Relaxed structures from a DFT study of vanadium (V, which isn't a vacancy) on Ga's site in Ga2O3 (C2/m); on the Ga site with 4 O at 1.84 to 1.87 Å

They can include metastable forms, forms that only their symmetry keeps from distorting, and reference structures, such as a clean host or a free molecule. Many lattices were held, and may come from another functional. Learned potentials proposed many of the starting structures, and made any amorphous part.

A supercell with the defect (67 Ga, 102 O and 1 V atoms, charge +2), relaxed in r2SCAN:
170
Lattice="-3.3507 -4.5598 -11.2842 -1.3888 -12.1593 5.641 -10.8679 6.0797 -5.6454" pbc="T T T"
Ga -13.508 1.526 -15.271
O -13.032 -4.567 -13.477
O -13.026 -1.513 -13.499
O -13.013 1.539 -13.498
Ga -10.163 -3.039 -12.972
Ga -10.172 -0.006 -12.959
O -9.177 -1.521 -12.663
O -9.186 -4.564 -12.644
Ga -13.417 -6.078 -12.327
Ga -13.394 -3.027 -12.349
Ga -13.373 0.008 -12.344
O -11.502 -3.036 -11.659
O -11.501 -6.087 -11.598
O -5.384 -4.557 -11.646
O -11.501 0.004 -11.642
O -13.558 -7.584 -10.912
O -7.439 -6.078 -10.932
O -13.549 -4.583 -10.904
O -7.45 -3.049 -10.931
O -13.551 -1.526 -10.934
Ga -11.681 -10.667 -10.263
Ga -11.663 -7.666 -10.336
Ga -11.662 -4.506 -10.325
Ga -5.546 -6.077 -10.236
Ga -5.56 -3.041 -10.237
Ga -11.677 -1.506 -10.247
Ga -11.679 1.501 -10.228
O -9.803 -7.589 -9.879
O -3.638 -6.073 -9.915
O -9.8 -4.575 -9.878
O -9.778 -1.526 -9.908
O -9.774 1.519 -9.915
Ga -8.786 -9.117 -9.632
Ga -8.766 -6.083 -9.639
Ga -8.783 -3.047 -9.629
Ga -8.778 -0.004 -9.619
O -12.041 -12.163 -9.09
O -12.038 -9.114 -9.108
O -5.917 -7.587 -9.064
O -5.916 -4.559 -9.075
O -12.038 -3.057 -9.096
O -5.936 -1.525 -9.082
O -12.043 -0.01 -9.073
O -12.048 3.012 -9.058
O -12.051 -6.084 -8.962
O -8.317 -12.146 -7.848
O -8.358 -9.09 -7.845
O -8.346 -6.079 -7.845
O -8.359 -3.07 -7.84
O -8.315 -0.018 -7.843
Ga -5.448 -13.663 -7.28
Ga -5.445 -10.628 -7.297
Ga -11.635 -9.163 -7.335
Ga -5.392 -7.593 -7.306
V -11.562 -6.082 -7.323
Ga -5.4 -4.559 -7.314
Ga -11.64 -3.003 -7.323
Ga -5.467 -1.527 -7.311
Ga -11.57 -0.002 -7.297
Ga -11.565 3.03 -7.28
O -10.653 -7.525 -7.065
O -10.653 -4.638 -7.059
O -4.449 -12.147 -6.997
O -10.585 -10.623 -7.022
O -4.425 -9.124 -7.004
O -4.406 -6.072 -7.016
O -4.434 -3.024 -7.014
O -10.59 -1.543 -7.009
O -10.57 1.51 -7.007
O -10.573 4.561 -7.048
Ga -8.662 -13.676 -6.694
Ga -8.67 -10.632 -6.69
Ga -8.57 -7.593 -6.671
Ga -8.573 -4.568 -6.666
Ga -2.535 -3.034 -6.691
Ga -8.677 -1.53 -6.683
Ga -8.667 1.511 -6.691
O -12.833 -6.08 -6.151
O -6.787 -13.673 -5.99
O -6.786 -10.618 -5.999
O -12.902 -9.095 -5.993
O -6.734 -7.585 -5.998
O -6.734 -4.57 -5.999
O -6.79 -1.544 -5.995
O -6.789 1.513 -6
O -8.841 -12.147 -5.293
O -8.84 -9.079 -5.308
O -8.832 -6.079 -5.308
O -2.683 -4.546 -5.29
O -8.84 -3.08 -5.298
O -2.669 -1.48 -5.284
O -8.839 -0.019 -5.285
O -8.834 3.041 -5.3
Ga -6.961 -12.157 -4.595
Ga -6.93 -9.119 -4.592
Ga -6.903 -6.082 -4.583
Ga -6.924 -3.038 -4.594
Ga -6.951 -0.008 -4.599
Ga -6.946 3.032 -4.607
Ga -13.082 -7.654 -4.54
O -5.037 -15.199 -4.277
O -5.05 -12.155 -4.264
O -5.025 -9.111 -4.265
O -11.164 -7.602 -4.336
O -5.004 -6.08 -4.261
O -11.164 -4.558 -4.324
O -5.016 -3.037 -4.269
O -11.168 -1.52 -4.258
O -5.039 -0.004 -4.276
O -11.165 1.522 -4.254
Ga -4.055 -13.676 -3.981
Ga -4.048 -10.637 -3.98
Ga -10.164 -9.122 -3.986
Ga -4.01 -7.601 -3.971
Ga -10.172 -6.083 -3.991
Ga -4.014 -4.555 -3.977
Ga -10.165 -3.038 -3.977
Ga -4.031 -1.513 -3.978
Ga -10.167 0.002 -3.97
Ga -10.161 3.043 -3.988
O -7.291 -4.562 -3.451
O -7.323 -10.631 -3.447
O -7.297 -7.597 -3.446
O -7.308 -1.53 -3.433
O -7.306 1.515 -3.449
O -3.57 -13.666 -2.205
O -3.572 -10.647 -2.201
O -9.698 -9.124 -2.215
O -3.533 -7.613 -2.196
O -9.704 -6.086 -2.225
O -3.557 -4.561 -2.198
O -9.699 -3.039 -2.199
O -3.55 -1.518 -2.207
O -3.556 1.519 -2.212
Ga -6.859 -10.632 -1.672
Ga -6.825 -7.605 -1.669
Ga -6.803 -4.57 -1.685
Ga -6.822 -1.525 -1.664
O -5.873 -12.159 -1.378
O -5.835 -9.13 -1.377
O -5.82 -6.091 -1.381
O -11.966 -4.551 -1.4
O -5.831 -3.043 -1.356
Ga -3.998 -12.156 -1.064
Ga -10.056 -7.608 -1.058
Ga -10.062 -4.574 -1.067
Ga -3.918 0.001 -1.051
Ga -3.935 -9.121 -1.043
Ga -3.916 -6.083 -1.045
Ga -3.913 -3.042 -1.048
O -8.165 -7.603 -0.369
O -8.158 -4.573 -0.389
O -2.04 -9.141 -0.337
O -2.035 -6.08 -0.343
O -2.034 -3.039 -0.34
O -10.218 -6.072 0.337
O -4.063 -10.676 0.358
O -4.089 -7.609 0.357
O -4.095 -4.553 0.36
Ga -2.216 -10.573 1.111
Ga -2.208 -7.566 1.062
Ga -2.207 -4.547 1.059
O -6.421 -9.124 1.36
O -6.428 -6.078 1.365
Ga -5.432 -10.644 1.658
Ga -5.431 -7.6 1.66
O -2.51 -12.155 2.164
O -2.578 -9.082 2.23
O -2.578 -6.06 2.218
Ga -2.092 -12.157 3.974
